Relaxed structures from a DFT study of interstitial H in amorphous InGaZnO4 of low density (4.75 g/cm³)

They can include metastable forms and reference structures, such as a clean host or a free molecule. Learned potentials proposed many of the starting structures, and made any amorphous part.

A periodic cell (Ga24HIn24O96Zn24, charge +1), relaxed in HSE06:
169
Lattice="13.7735 0 0 0 13.7735 0 0 0 13.7735" pbc="T T T"
O 8.73 8.423 0.017
O 3.519 9.744 0.138
O 0.917 12.225 0.099
Ga 13.148 1.515 0.229
O 11.93 0.142 0.297
O 2.554 7.025 0.342
O 8.609 2.227 0.441
O 5.768 7.815 0.481
In 10.731 8.808 0.541
O 5.424 2.799 0.581
O 9.932 5.434 0.595
Ga 1.908 10.764 0.616
Ga 2.537 5.198 0.712
Zn 12.465 12.097 0.747
Zn 4.705 1.028 0.813
Ga 7.532 7.199 0.836
O 2.989 0.266 1.003
O 6.845 10.822 1.002
Zn 6.972 12.7 0.969
O 12.393 4.899 1.364
O 7.287 5.407 1.486
H 8.928 10.239 1.513
In 4.073 7.634 1.614
O 8.693 13.395 1.789
Zn 5.619 4.203 1.896
O 4.034 5.348 1.894
O 13.352 2.073 1.953
O 9.776 10.209 1.992
O 6.005 0.326 2.144
Ga 10.939 5.8 2.103
O 1.49 4.61 2.164
In 7.856 1.431 2.298
O 10.997 7.624 2.256
O 2.362 11.349 2.3
Ga 13.58 3.879 2.351
O 11.841 12.48 2.589
O 7.687 8.096 2.657
Zn 6.913 10.018 2.758
In 2.384 13.578 2.886
Zn 12.714 0.375 3.039
O 4.973 9.595 2.978
In 9.869 12.155 2.994
O 7.095 3.175 3.065
Zn 8.128 4.848 3.226
Zn 9.717 8.558 3.259
Ga 3.735 10.908 3.375
O 10.04 4.987 3.505
O 3.244 7.473 3.467
O 3.687 1.419 3.677
In 2.648 5.482 3.685
Ga 5.21 0.37 3.814
O 0.655 13.728 3.846
O 13.001 4.173 4.049
O 8.059 11.04 4.016
O 4.118 12.623 3.985
O 9.528 2.144 4.359
O 6.956 5.845 4.485
Ga 7.513 7.534 4.462
In 11.117 3.559 4.588
O 6.812 0.595 4.662
O 3.963 4.162 4.651
O 12.136 1.225 4.787
In 4.381 8.586 4.795
Zn 7.653 2.427 4.905
O 9.706 12.988 4.927
O 9.104 8.296 5.01
Ga 3.234 2.522 5.111
O 3.287 10.293 5.092
Zn 7.748 12.769 5.093
Ga 10.444 0.795 5.339
O 1.469 5.764 5.376
O 1.435 2.591 5.473
O 6.474 8.697 5.582
In 0.337 0.792 5.729
In 5.53 4.943 5.747
In 8.277 9.997 5.912
In 0.217 4.241 5.987
Zn 3.154 11.945 5.995
O 4.45 7.02 6.085
O 6.718 3.337 6.17
O 4.061 1.671 6.505
O 11.941 3.824 6.482
O 1.891 13.344 6.457
Zn 2.707 6.402 6.66
O 7.349 11.748 6.698
O 10.27 1.437 7.08
Zn 5.794 2.085 7.244
O 4.305 12.709 7.408
Ga 3.148 0.419 7.507
In 5.894 7.723 7.476
O 13.334 1.5 7.579
O 6.088 5.563 7.635
O 6.876 0.561 7.736
Ga 11.739 2.432 7.69
O 3.543 4.839 7.658
O 9.352 9.883 7.673
Ga 6.082 12.685 7.771
Zn 8.72 0.852 8.041
O 0.681 4.261 8.161
O 7.752 7.458 8.304
O 2.196 7.14 8.402
Zn 0.894 2.219 8.822
In 8.591 11.369 8.834
Ga 2.145 5.204 8.91
Ga 7.446 5.736 8.882
O 5.014 8.925 8.874
O 2.488 1.171 9.009
O 5.656 2.957 8.995
Ga 4.857 4.616 9.019
Zn 9.112 8.514 9.075
O 12.68 6.792 9.205
O 9.487 13.119 9.151
O 6.582 11.771 9.255
O 11.518 3.17 9.382
O 8.889 4.946 9.501
Zn 3.454 8.158 9.632
In 0.602 7.856 9.726
In 13.114 4.782 9.814
O 8.396 1.767 9.884
O 6.009 5.701 10.107
Ga 6.517 1.92 10.197
Zn 9.676 3.326 10.173
O 3.345 4.441 10.158
O 8.286 9.916 10.348
In 6.117 10.044 10.255
O 5.428 0.435 10.504
O 1.216 5.871 10.524
Zn 3.492 1.046 10.606
O 0.269 2.884 10.593
O 2.041 9.053 10.605
Ga 9.358 0.291 10.676
O 9.642 7.575 10.767
O 12.999 9.048 10.897
Zn 12.357 2.102 11.008
In 11.684 7.39 10.995
O 10.944 0.924 11.26
Zn 8.997 5.772 11.278
O 3.694 7.143 11.412
O 12.022 5.386 11.46
Ga 2.837 5.435 11.63
O 6.343 8.624 11.808
O 6.541 2.779 11.864
Zn 8.383 8.679 11.904
O 5.375 11.186 11.852
Ga 5.046 12.978 11.87
O 3.197 13.242 11.909
In 5.695 6.584 11.98
O 3.477 2.271 12.087
Zn 1.593 2.812 12.087
O 9.603 4.017 12.059
O 8.671 0.086 12.352
Ga 4.892 3.261 12.636
In 2.453 8.455 12.556
O 4.475 5.034 12.726
O 7.603 6.089 12.707
Ga 13.052 9.407 12.699
Zn 7.248 1.298 12.916
O 1.829 4.551 12.947
O 0.837 1.231 12.971
O 12 7.849 13.047
O 11.973 2.611 13.059
In 11.468 4.612 13.213
In 10.288 1.094 13.291
Ga 2.007 13.601 13.261
O 5.924 13.689 13.347
In 5.613 9.855 13.451
O 0.898 9.434 13.557
In 8.281 4.293 13.689
O 11.915 10.478 13.673

A periodic cell (Ga24HIn24O96Zn24, charge +1), relaxed in r2SCAN:
169
Lattice="13.7735 0 0 0 13.7735 0 0 0 13.7735" pbc="T T T"
O 8.623 8.431 0.03
O 11.886 10.546 0.012
O 0.906 12.253 0.125
Ga 13.159 1.524 0.195
O 3.472 9.735 0.157
O 11.981 0.121 0.347
O 8.589 2.092 0.342
O 2.57 7.014 0.355
O 5.698 7.774 0.445
O 5.448 2.781 0.593
Ga 1.871 10.768 0.644
O 9.779 5.047 0.651
Ga 2.658 5.174 0.66
In 10.566 8.972 0.703
Zn 12.602 12.111 0.823
Zn 4.777 0.988 0.858
O 3.043 0.254 0.993
Ga 7.435 7.41 1.023
O 6.787 10.872 0.987
Zn 7.033 12.721 1.054
H 8.543 5.453 1.188
O 12.344 4.878 1.302
O 7.593 5.623 1.566
In 3.976 7.849 1.64
O 8.803 13.366 1.778
O 13.353 2.114 1.913
O 4.083 5.277 1.911
O 1.52 4.601 2.091
Ga 10.851 5.669 2.074
O 6.144 0.388 2.206
Zn 5.404 3.923 2.16
O 10.845 7.475 2.23
In 8.053 1.472 2.324
Ga 13.599 3.928 2.285
O 9.81 10.085 2.344
O 2.326 11.374 2.322
Zn 7.609 10.115 2.51
O 11.955 12.507 2.649
O 7.571 8.179 2.739
O 4.851 9.522 2.847
In 2.393 13.582 2.88
Zn 12.714 0.464 2.964
O 7.032 3.194 3.05
In 9.984 12.07 3.004
Ga 3.758 10.905 3.33
Zn 8.064 4.841 3.386
O 10 4.894 3.541
O 3.172 7.455 3.487
Zn 9.97 8.499 3.513
O 3.733 1.44 3.631
In 2.648 5.464 3.64
O 0.64 0.033 3.809
Ga 5.247 0.368 3.832
O 4.142 12.632 3.939
O 13.025 4.226 3.99
O 8.037 11.111 4.114
O 9.39 2.045 4.18
In 11.165 3.478 4.513
O 6.9 5.898 4.532
Ga 7.478 7.592 4.498
O 4.028 4.133 4.557
O 12.064 1.358 4.697
In 4.403 8.593 4.736
O 6.723 0.592 4.876
Zn 7.569 2.411 4.907
O 9.748 12.95 4.937
Ga 3.251 2.53 5.072
O 9.085 8.267 5.118
O 3.339 10.328 5.08
Zn 7.772 12.799 5.093
Ga 10.395 0.799 5.255
O 1.453 2.623 5.431
O 1.49 5.768 5.358
O 6.453 8.755 5.628
In 0.355 0.828 5.693
In 5.46 4.984 5.801
In 0.212 4.269 5.949
In 8.256 10.04 5.949
Zn 3.217 11.982 5.952
O 4.43 7.042 6.074
O 6.723 3.39 6.184
O 11.937 3.84 6.429
O 1.934 13.382 6.392
O 4.067 1.719 6.495
Zn 2.684 6.457 6.641
O 7.412 11.857 6.786
O 10.215 1.523 6.972
Zn 5.782 2.138 7.248
O 4.323 12.756 7.398
Ga 3.154 0.455 7.487
O 13.326 1.502 7.531
In 5.843 7.779 7.489
Ga 11.732 2.448 7.625
O 3.555 4.84 7.611
O 6.072 5.612 7.669
O 9.351 9.892 7.704
Ga 6.086 12.744 7.821
O 6.824 0.659 7.952
Zn 8.706 0.894 7.967
O 0.659 4.261 8.136
O 2.182 7.138 8.4
O 7.653 7.565 8.442
Zn 0.886 2.245 8.791
In 8.57 11.41 8.84
Ga 2.129 5.206 8.866
Ga 7.396 5.81 8.943
O 4.934 8.986 8.871
O 2.48 1.194 8.995
O 5.645 2.977 9.025
Ga 4.841 4.636 9.03
O 9.517 13.168 9.027
Zn 9.113 8.557 9.111
O 12.621 6.813 9.243
O 11.523 3.15 9.335
O 6.554 11.816 9.313
O 8.893 5.009 9.42
Zn 3.436 8.15 9.66
In 13.093 4.794 9.826
In 0.564 7.857 9.756
O 8.45 1.798 9.861
Zn 9.682 3.372 10.017
Ga 6.56 1.878 10.134
O 3.304 4.422 10.127
O 5.956 5.698 10.157
In 6.109 10.034 10.25
O 8.292 9.968 10.39
O 1.189 5.861 10.503
Ga 9.428 0.296 10.585
O 5.433 0.46 10.575
Zn 3.488 1.06 10.589
O 0.254 2.878 10.571
O 2.017 9.059 10.612
O 9.601 7.59 10.784
Zn 12.354 2.056 10.969
O 13.008 9.007 11.031
In 11.644 7.401 11.089
O 11.044 0.766 11.231
Zn 8.992 5.781 11.23
O 3.659 7.126 11.42
O 12.053 5.405 11.519
Ga 2.796 5.421 11.601
O 6.335 8.61 11.807
O 5.3 11.154 11.84
O 6.602 2.749 11.905
O 9.645 3.97 11.9
Zn 8.363 8.705 11.918
Ga 5.013 12.947 11.882
O 3.173 13.243 11.882
O 3.472 2.264 12.08
Zn 1.586 2.825 12.06
In 5.662 6.583 12.062
O 8.692 13.762 12.235
O 7.567 5.874 12.607
In 2.381 8.437 12.567
Ga 4.886 3.232 12.654
Zn 7.242 1.105 12.844
O 4.417 4.996 12.757
Ga 12.955 9.39 12.836
O 1.799 4.553 12.935
O 0.859 1.24 12.952
O 11.95 2.537 12.989
In 11.383 4.51 13.182
O 11.776 7.93 13.153
In 10.311 0.924 13.26
In 8.074 3.977 13.281
Ga 2.026 13.615 13.264
O 5.903 13.61 13.387
In 5.588 9.862 13.457
O 0.845 9.42 13.635

A periodic cell (Ga24HIn24O96Zn24, charge +1), relaxed in HSE06:
169
Lattice="13.7735 0 0 0 13.7735 0 0 0 13.7735" pbc="T T T"
O 8.63 8.439 0.038
O 11.879 10.539 0.011
O 0.907 12.241 0.101
Ga 13.156 1.524 0.197
O 3.467 9.744 0.155
O 11.971 0.13 0.32
O 8.604 2.092 0.336
O 2.573 7.03 0.369
O 5.695 7.803 0.474
O 5.431 2.751 0.567
O 9.787 5.034 0.62
Ga 1.857 10.765 0.647
Ga 2.608 5.197 0.697
In 10.57 8.972 0.71
Zn 4.763 0.961 0.838
Zn 12.571 12.118 0.811
O 3.022 0.247 1.006
O 6.779 10.859 0.995
H 8.532 5.492 1.145
Ga 7.427 7.461 1.054
Zn 7.019 12.709 1.071
O 12.334 4.877 1.298
O 7.615 5.674 1.549
In 3.965 7.881 1.641
O 8.772 13.359 1.833
O 13.344 2.121 1.909
O 4.045 5.223 1.914
Zn 5.389 3.892 2.116
O 1.476 4.643 2.117
Ga 10.839 5.667 2.055
O 6.123 0.391 2.198
O 10.838 7.472 2.226
In 8.037 1.468 2.309
Ga 13.574 3.932 2.297
O 2.285 11.371 2.329
O 9.844 10.098 2.357
Zn 7.651 10.134 2.513
O 11.945 12.534 2.639
O 7.564 8.208 2.761
O 4.796 9.536 2.864
In 2.39 13.59 2.892
Zn 12.723 0.477 2.997
O 7.043 3.193 3.018
In 9.995 12.083 3.026
Zn 8.066 4.85 3.351
Ga 3.703 10.909 3.352
O 10.005 4.888 3.521
O 3.211 7.428 3.485
Zn 10.022 8.52 3.533
O 3.726 1.44 3.662
In 2.64 5.462 3.654
O 0.655 0.053 3.834
Ga 5.233 0.357 3.825
O 4.115 12.633 3.926
O 13.01 4.214 4.003
O 8.072 11.106 4.13
O 9.399 2.062 4.198
In 11.153 3.492 4.527
O 6.921 5.907 4.521
Ga 7.495 7.601 4.507
O 3.996 4.147 4.602
O 12.066 1.365 4.719
In 4.4 8.599 4.737
O 6.723 0.576 4.843
Zn 7.554 2.396 4.887
O 9.758 12.968 4.944
Ga 3.244 2.53 5.103
O 9.1 8.273 5.119
O 3.313 10.314 5.098
Zn 7.783 12.794 5.105
Ga 10.398 0.815 5.267
O 1.478 5.769 5.363
O 1.445 2.623 5.463
O 6.458 8.752 5.629
In 0.356 0.829 5.716
In 5.48 4.996 5.766
In 0.209 4.274 5.955
In 8.261 10.034 5.951
Zn 3.17 11.94 6.014
O 6.688 3.376 6.15
O 4.428 7.063 6.076
O 11.939 3.841 6.43
O 1.906 13.361 6.43
O 4.047 1.708 6.524
Zn 2.682 6.462 6.647
O 7.398 11.837 6.783
O 10.218 1.519 6.99
Zn 5.776 2.137 7.254
O 4.311 12.738 7.417
Ga 3.142 0.435 7.502
O 13.324 1.5 7.54
In 5.845 7.775 7.484
Ga 11.736 2.451 7.625
O 3.539 4.867 7.632
O 6.065 5.609 7.631
O 9.356 9.9 7.694
Ga 6.08 12.728 7.82
O 6.82 0.64 7.919
Zn 8.706 0.866 7.98
O 0.658 4.275 8.148
O 2.164 7.155 8.405
O 7.681 7.539 8.369
Zn 0.887 2.25 8.8
In 8.561 11.39 8.838
Ga 2.126 5.223 8.883
Ga 7.4 5.797 8.887
O 4.96 8.958 8.892
O 2.471 1.175 9.006
O 5.664 2.991 9.028
Ga 4.838 4.644 9.019
O 9.504 13.137 9.042
Zn 9.113 8.539 9.086
O 11.536 3.159 9.33
O 12.631 6.815 9.262
O 6.553 11.788 9.302
O 8.877 4.985 9.388
Zn 3.427 8.157 9.662
In 13.111 4.806 9.84
In 0.564 7.86 9.766
O 8.446 1.775 9.86
Zn 9.683 3.358 9.986
Ga 6.56 1.884 10.141
O 3.314 4.444 10.13
O 5.959 5.74 10.101
In 6.113 10.024 10.262
O 8.281 9.942 10.369
O 1.203 5.874 10.516
Ga 9.432 0.28 10.585
O 5.447 0.455 10.577
Zn 3.491 1.039 10.594
O 0.26 2.892 10.579
O 2.01 9.054 10.628
O 9.618 7.581 10.77
Zn 12.356 2.066 10.954
O 13.004 9.006 11.034
In 11.652 7.404 11.095
O 11.045 0.773 11.209
Zn 9.003 5.766 11.187
O 3.673 7.144 11.44
O 12.077 5.418 11.532
Ga 2.835 5.432 11.613
O 6.345 8.606 11.825
O 5.307 11.144 11.842
O 6.617 2.738 11.903
O 9.678 3.962 11.869
Zn 8.376 8.688 11.914
Ga 5.022 12.937 11.879
O 3.186 13.242 11.901
In 5.691 6.577 12.022
O 3.482 2.274 12.058
Zn 1.597 2.832 12.071
O 8.716 13.765 12.242
Ga 4.894 3.233 12.638
O 7.575 5.831 12.555
In 2.387 8.444 12.574
O 4.473 5.001 12.708
Zn 7.251 1.095 12.846
Ga 12.953 9.392 12.835
O 1.841 4.563 12.942
O 0.866 1.248 12.972
O 11.953 2.54 12.987
In 10.328 0.95 13.226
In 8.12 3.965 13.239
In 11.398 4.51 13.173
O 11.769 7.944 13.15
Ga 2.019 13.609 13.267
O 5.913 13.595 13.38
In 5.586 9.861 13.461
O 0.843 9.413 13.633

A periodic cell (Ga24HIn24O96Zn24, charge +1), relaxed in r2SCAN:
169
Lattice="13.7735 0 0 0 13.7735 0 0 0 13.7735" pbc="T T T"
H 12.454 7.191 0.044
O 3.482 9.787 0.091
O 0.885 12.233 0.11
Ga 13.124 1.508 0.201
O 11.956 0.093 0.292
O 8.611 2.178 0.427
O 2.561 7.041 0.351
O 5.733 7.762 0.406
O 5.401 2.801 0.594
O 9.849 5.374 0.588
Ga 1.916 10.785 0.625
Ga 2.618 5.193 0.662
In 10.554 9.002 0.728
Ga 7.507 7.139 0.816
Zn 12.583 12.099 0.794
Zn 4.744 1.018 0.875
O 3.018 0.25 1.009
O 6.84 10.857 0.969
Zn 7.018 12.72 1
O 12.385 4.954 1.273
O 7.237 5.348 1.482
In 4.067 7.698 1.66
O 8.807 13.373 1.745
O 13.276 2.119 1.916
O 4.054 5.351 1.904
Zn 5.593 4.162 1.965
O 1.507 4.593 2.099
Ga 10.881 5.746 2.074
O 6.113 0.354 2.179
O 11.063 7.559 2.241
Ga 13.577 3.93 2.28
O 2.364 11.361 2.308
In 8.014 1.431 2.362
Zn 7.65 9.977 2.444
O 9.836 10.082 2.358
O 7.709 8.001 2.584
O 11.932 12.484 2.607
O 4.888 9.469 2.821
In 2.401 13.556 2.904
Zn 12.701 0.433 2.982
In 9.95 12.075 2.998
O 7.059 3.146 3.08
Zn 8.09 4.825 3.223
Ga 3.807 10.873 3.3
O 10.012 4.92 3.484
O 3.157 7.445 3.494
Zn 10.059 8.479 3.515
O 3.713 1.405 3.672
In 2.634 5.449 3.661
O 0.633 0.015 3.803
Ga 5.25 0.363 3.82
O 4.167 12.603 3.935
O 12.994 4.218 3.986
O 8.03 11.062 4.056
O 9.439 2.065 4.232
Ga 7.512 7.539 4.383
In 11.136 3.475 4.511
O 6.936 5.846 4.471
O 3.986 4.148 4.624
O 12.079 1.307 4.724
In 4.407 8.566 4.726
O 6.779 0.585 4.791
Zn 7.588 2.431 4.917
O 9.731 12.945 4.93
Ga 3.24 2.522 5.094
O 9.096 8.234 5.061
O 3.363 10.31 5.05
Zn 7.752 12.754 5.066
Ga 10.4 0.783 5.29
O 1.432 2.609 5.438
O 1.456 5.761 5.371
O 6.479 8.684 5.556
In 0.333 0.814 5.697
In 5.514 4.969 5.767
In 8.245 9.993 5.898
Zn 3.217 11.975 5.911
In 0.19 4.249 5.953
O 4.439 7.018 6.073
O 6.739 3.374 6.218
O 11.915 3.826 6.434
O 1.917 13.363 6.38
O 4.048 1.707 6.519
Zn 2.697 6.414 6.633
O 7.376 11.792 6.739
O 10.217 1.492 7.011
Zn 5.77 2.122 7.258
O 4.299 12.727 7.381
Ga 3.135 0.428 7.488
O 13.301 1.499 7.549
In 5.863 7.765 7.462
O 3.533 4.833 7.632
Ga 11.706 2.449 7.655
O 6.064 5.594 7.675
O 9.333 9.874 7.67
O 6.83 0.615 7.827
Ga 6.068 12.723 7.772
Zn 8.684 0.9 7.991
O 0.643 4.236 8.15
O 2.166 7.127 8.39
O 7.669 7.532 8.419
Zn 0.869 2.213 8.799
In 8.551 11.409 8.784
Ga 2.119 5.183 8.869
Ga 7.397 5.787 8.945
O 4.941 8.968 8.855
O 2.453 1.158 9.001
O 5.628 2.974 9.018
Ga 4.834 4.634 9.031
Zn 9.08 8.566 9.109
O 9.467 13.167 9.078
O 12.626 6.774 9.2
O 6.542 11.817 9.274
O 11.475 3.162 9.371
O 8.892 5.032 9.508
Zn 3.412 8.168 9.622
In 0.565 7.815 9.731
In 13.085 4.744 9.837
O 8.391 1.809 9.87
Zn 9.624 3.368 10.131
O 3.3 4.424 10.14
Ga 6.508 1.932 10.206
O 5.972 5.677 10.179
In 6.082 10.067 10.241
O 8.28 9.976 10.361
O 5.405 0.464 10.54
O 1.166 5.843 10.501
Ga 9.332 0.302 10.63
Zn 3.467 1.06 10.597
O 0.22 2.844 10.586
O 1.965 9.05 10.603
O 9.605 7.611 10.814
Zn 12.313 2.025 10.977
In 11.618 7.342 10.975
O 12.911 8.973 11.022
O 10.953 0.798 11.257
Zn 8.909 5.808 11.312
O 3.638 7.134 11.381
Ga 2.78 5.42 11.605
O 12.078 5.417 11.551
O 6.318 8.638 11.78
O 6.542 2.805 11.897
Zn 8.34 8.765 11.913
O 5.339 11.193 11.857
Ga 5.027 12.985 11.892
O 3.171 13.248 11.903
O 9.54 4.023 12.018
In 5.627 6.614 12.045
O 3.44 2.283 12.077
Zn 1.56 2.824 12.079
O 8.607 0.057 12.294
In 2.428 8.453 12.56
Ga 4.86 3.256 12.653
O 7.554 6.075 12.729
O 4.384 5.027 12.765
Ga 13.031 9.485 12.761
Zn 7.217 1.277 12.93
O 1.761 4.569 12.937
O 0.836 1.238 12.974
O 11.919 2.537 13.003
In 11.343 4.492 13.189
In 10.25 0.938 13.307
O 11.987 7.839 13.267
Ga 2.014 13.62 13.276
O 5.904 13.68 13.381
In 5.601 9.859 13.468
O 0.86 9.437 13.606
In 8.167 4.219 13.66
O 11.846 10.505 13.698
O 8.702 8.409 13.762

A periodic cell (Ga24HIn24O96Zn24, charge +1), relaxed in HSE06:
169
Lattice="13.7735 0 0 0 13.7735 0 0 0 13.7735" pbc="T T T"
H 12.456 7.213 0.049
O 3.468 9.824 0.051
O 0.876 12.227 0.082
Ga 13.116 1.51 0.209
O 11.934 0.11 0.262
O 8.613 2.189 0.418
O 2.56 7.062 0.367
O 5.724 7.77 0.415
O 5.388 2.793 0.571
O 9.881 5.369 0.594
Ga 1.899 10.788 0.612
Ga 2.564 5.221 0.698
In 10.556 9.002 0.736
Zn 4.72 1.011 0.845
Ga 7.496 7.157 0.813
Zn 12.54 12.111 0.771
O 2.99 0.254 1.013
O 6.819 10.839 0.97
Zn 6.991 12.702 0.999
O 12.395 4.957 1.283
O 7.25 5.354 1.463
In 4.075 7.666 1.674
O 8.757 13.363 1.798
O 13.275 2.117 1.919
Zn 5.598 4.176 1.903
O 4.032 5.339 1.895
O 1.48 4.614 2.131
Ga 10.901 5.757 2.083
O 6.068 0.349 2.159
O 11.078 7.569 2.246
In 7.957 1.417 2.324
Ga 13.559 3.921 2.304
O 2.328 11.358 2.3
Zn 7.685 9.984 2.433
O 9.864 10.096 2.362
O 7.695 8.008 2.578
O 11.912 12.508 2.588
O 4.825 9.458 2.824
In 2.398 13.557 2.906
Zn 12.716 0.429 3.024
In 9.951 12.09 3.013
O 7.094 3.14 3.056
Zn 8.101 4.83 3.213
Ga 3.753 10.861 3.304
O 10.025 4.942 3.488
O 3.181 7.407 3.506
Zn 10.119 8.515 3.541
O 3.704 1.391 3.702
In 2.623 5.439 3.685
O 0.655 0.015 3.829
Ga 5.234 0.342 3.809
O 4.142 12.589 3.921
O 12.98 4.198 4.008
O 8.062 11.055 4.06
O 9.485 2.103 4.301
Ga 7.523 7.548 4.373
O 6.947 5.854 4.459
In 11.119 3.509 4.551
O 6.787 0.571 4.734
O 3.964 4.15 4.654
In 4.397 8.568 4.727
O 12.111 1.281 4.77
Zn 7.601 2.413 4.899
O 9.742 12.968 4.931
O 9.101 8.244 5.048
Ga 3.234 2.514 5.118
O 3.331 10.293 5.054
Zn 7.771 12.752 5.07
Ga 10.426 0.793 5.321
O 1.445 5.753 5.384
O 1.427 2.601 5.465
O 6.48 8.679 5.545
In 0.334 0.806 5.722
In 5.529 4.972 5.736
In 8.241 9.988 5.891
Zn 3.178 11.942 5.945
In 0.192 4.241 5.971
O 4.438 7.036 6.076
O 6.705 3.355 6.173
O 1.891 13.338 6.418
O 4.028 1.694 6.544
O 11.923 3.827 6.454
Zn 2.695 6.423 6.641
O 7.367 11.776 6.726
O 10.239 1.471 7.052
Zn 5.768 2.116 7.254
O 4.295 12.711 7.381
Ga 3.125 0.404 7.502
In 5.867 7.757 7.452
O 13.307 1.501 7.569
O 6.063 5.586 7.64
Ga 11.717 2.448 7.673
O 3.523 4.859 7.651
O 9.332 9.88 7.652
O 6.834 0.597 7.793
Ga 6.066 12.708 7.762
Zn 8.69 0.875 8.012
O 0.649 4.248 8.167
O 7.697 7.503 8.344
O 2.154 7.143 8.397
Zn 0.876 2.215 8.816
In 8.546 11.389 8.777
Ga 2.119 5.2 8.886
Ga 7.402 5.774 8.896
O 4.97 8.94 8.87
O 2.448 1.136 9.011
O 5.643 2.985 9.009
Ga 4.835 4.64 9.02
Zn 9.077 8.549 9.079
O 9.455 13.134 9.101
O 12.64 6.777 9.211
O 6.545 11.788 9.252
O 11.488 3.179 9.38
O 8.87 5.007 9.498
Zn 3.406 8.182 9.623
In 0.569 7.816 9.738
In 13.102 4.755 9.848
O 8.386 1.787 9.876
Zn 9.624 3.358 10.131
O 3.314 4.449 10.143
O 5.978 5.716 10.132
Ga 6.501 1.926 10.195
In 6.087 10.061 10.247
O 8.273 9.951 10.334
O 5.408 0.452 10.53
O 1.179 5.856 10.512
Ga 9.333 0.286 10.637
Zn 3.467 1.041 10.604
O 0.229 2.862 10.598
O 1.956 9.047 10.613
O 9.618 7.6 10.796
Zn 12.321 2.043 10.973
In 11.623 7.344 10.965
O 12.904 8.969 11.023
O 10.943 0.833 11.24
Zn 8.907 5.8 11.29
O 3.646 7.156 11.4
Ga 2.815 5.435 11.616
O 12.095 5.435 11.557
O 6.326 8.643 11.793
O 6.534 2.788 11.876
Zn 8.351 8.751 11.904
O 5.352 11.189 11.851
Ga 5.029 12.977 11.885
O 3.177 13.248 11.919
O 9.56 4.035 12.021
In 5.648 6.617 12.01
O 3.444 2.292 12.062
Zn 1.567 2.833 12.097
O 8.63 0.063 12.308
Ga 4.865 3.261 12.632
In 2.43 8.464 12.566
O 4.436 5.036 12.72
O 7.561 6.077 12.719
Ga 13.024 9.483 12.759
Zn 7.22 1.277 12.916
O 1.798 4.584 12.946
O 0.831 1.248 12.989
O 11.922 2.556 13.012
In 11.37 4.513 13.19
In 10.26 0.99 13.275
O 11.981 7.847 13.271
Ga 1.998 13.617 13.274
O 5.908 13.677 13.366
In 5.583 9.856 13.467
O 0.851 9.431 13.599
In 8.212 4.244 13.665
O 11.831 10.498 13.687
O 8.717 8.406 13.763
